Relaxed crystal structures

Rb2HgSe2 (I4/mmm), relaxed in r2SCAN+rVV10:
{"group": "I4/mmm", "cell": {"a": 4.917, "c": 16.898}, "sites": [["Hg", "2a", 0, 0, 0], ["Se", "4e", 0, 0, 0.1433], ["Rb", "4e", 0, 0, 0.3444]]}

Cs2HgSe2 (Pbam), relaxed in r2SCAN+rVV10:
{"group": "Pbam", "cell": {"a": 8.221, "b": 10.265, "c": 4.734}, "sites": [["Cs", "4g", 0.1057, 0.3314, 0], ["Hg", "2b", 0, 0, 0.5], ["Se", "4h", 0.2282, 0.5932, 0.5]]}

Cs2TeSe4 (C2), relaxed in r2SCAN+rVV10:
{"group": "C2", "cell": {"a": 7.765, "b": 7.376, "c": 9.64, "beta": 87.86}, "sites": [["Te", "2a", 0, 0.167, 0], ["Se", "4c", 0.2058, 0.9633, 0.1313], ["Se", "4c", 0.125, 0.9785, 0.3706], ["Cs", "4c", 0.6523, 0.985, 0.3018]]}

Hg14CdTe15 (Pm), relaxed in r2SCAN+rVV10:
{"group": "Pm", "cell": {"a": 19.958, "b": 4.6, "c": 26.368, "beta": 73.47}, "sites": [["Hg", "1b", 0.7941, 0.5, 0.0588], ["Hg", "1a", 0.5686, 0, 0.1542], ["Hg", "1b", 0.0547, 0.5, 0.1539], ["Hg", "1b", 0.3403, 0.5, 0.2184], ["Hg", "1a", 0.8458, 0, 0.1789], ["Hg", "1a", 0.1391, 0, 0.2343], ["Hg", "1b", 0.6431, 0.5, 0.25], ["Hg", "1b", 0.9314, 0.5, 0.3097], ["Hg", "1a", 0.4362, 0, 0.3042], ["Hg", "1a", 0.7307, 0, 0.3653], ["Hg", "1b", 0.2208, 0.5, 0.3747], ["Hg", "1b", 0.5159, 0.5, 0.4294], ["Hg", "1a", 0.0236, 0, 0.4209], ["Cd", "1a", 0.3143, 0, 0.4823], ["Cd", "1b", 0.8118, 0.5, 0.4902], ["Hg", "1b", 0.1039, 0.5, 0.5524], ["Hg", "1a", 0.6095, 0, 0.5394], ["Hg", "1a", 0.9074, 0, 0.5993], ["Hg", "1b", 0.394, 0.5, 0.6101], ["Hg", "1b", 0.6863, 0.5, 0.669], ["Hg", "1a", 0.1919, 0, 0.6641], ["Hg", "1a", 0.4878, 0, 0.7162], ["Hg", "1b", -0.0115, 0.5, 0.7311], ["Hg", "1b", 0.2646, 0.5, 0.7935], ["Hg", "1a", 0.7894, 0, 0.7692], ["Hg", "1a", 0.077, 0, 0.8495], ["Hg", "1b", 0.5606, 0.5, 0.8512], ["Hg", "1b", 0.8811, 0.5, 0.8971], ["Hg", "1a", 0.3983, 0, 0.878], ["Hg", "1a", 0.6968, 0, 0.9296], ["Te", "1a", 0.8642, 0, 0.0718], ["Te", "1b", 0.6461, 0.5, 0.1398], ["Te", "1a", 0.1377, 0, 0.13], ["Te", "1a", 0.4237, 0, 0.1961], ["Te", "1b", 0.9146, 0.5, 0.2066], ["Te", "1b", 0.2022, 0.5, 0.2683], ["Te", "1a", 0.7183, 0, 0.2616], ["Te", "1a", 0.0105, 0, 0.3179], ["Te", "1b", 0.5077, 0.5, 0.3209], ["Te", "1b", 0.8004, 0.5, 0.385], ["Te", "1a", 0.3015, 0, 0.3777], ["Te", "1a", 0.5942, 0, 0.4363], ["Te", "1b", 0.0895, 0.5, 0.4461], ["Te", "1b", 0.3837, 0.5, 0.5019], ["Te", "1a", 0.8897, 0, 0.4973], ["Te", "1a", 0.1821, 0, 0.5586], ["Te", "1b", 0.6777, 0.5, 0.5611], ["Te", "1b", -0.028, 0.5, 0.6247], ["Te", "1a", 0.4745, 0, 0.6134], ["Te", "1a", 0.768, 0, 0.6698], ["Te", "1b", 0.263, 0.5, 0.683], ["Te", "1b", 0.5547, 0.5, 0.741], ["Te", "1a", 0.0623, 0, 0.7428], ["Te", "1a", 0.3518, 0, 0.7895], ["Te", "1b", 0.8504, 0.5, 0.7976], ["Te", "1b", 0.1435, 0.5, 0.873], ["Te", "1a", 0.647, 0, 0.8437], ["Te", "1a", 0.941, 0, 0.9219], ["Te", "1b", 0.4318, 0.5, 0.9262], ["Te", "1b", 0.7339, 0.5, 0.9731]]}

Rb2HgSe2 (C2/m), relaxed in r2SCAN+rVV10:
{"group": "C2/m", "cell": {"a": 16.504, "b": 5.04, "c": 4.817, "beta": 99.1}, "sites": [["Rb", "4i", 0.3461, 0, 0.2489], ["Hg", "2a", 0, 0, 0], ["Se", "4i", 0.1388, 0, 0.2564]]}

HgSe (P3221), relaxed in r2SCAN+rVV10:
{"group": "P3_221", "cell": {"a": 4.298, "c": 9.795}, "sites": [["Hg", "3a", 0.6959, 0, "2/3"], ["Se", "3b", 0.5143, 0, "1/6"]]}

K2HgSe2 (C2/m), relaxed in r2SCAN+rVV10:
{"group": "C2/m", "cell": {"a": 8.042, "b": 6.428, "c": 6.872, "beta": 106.95}, "sites": [["Hg", "2a", 0, 0, 0], ["Se", "4i", 0.2911, 0, 0.2408], ["K", "4i", 0.7022, 0, 0.2768]]}
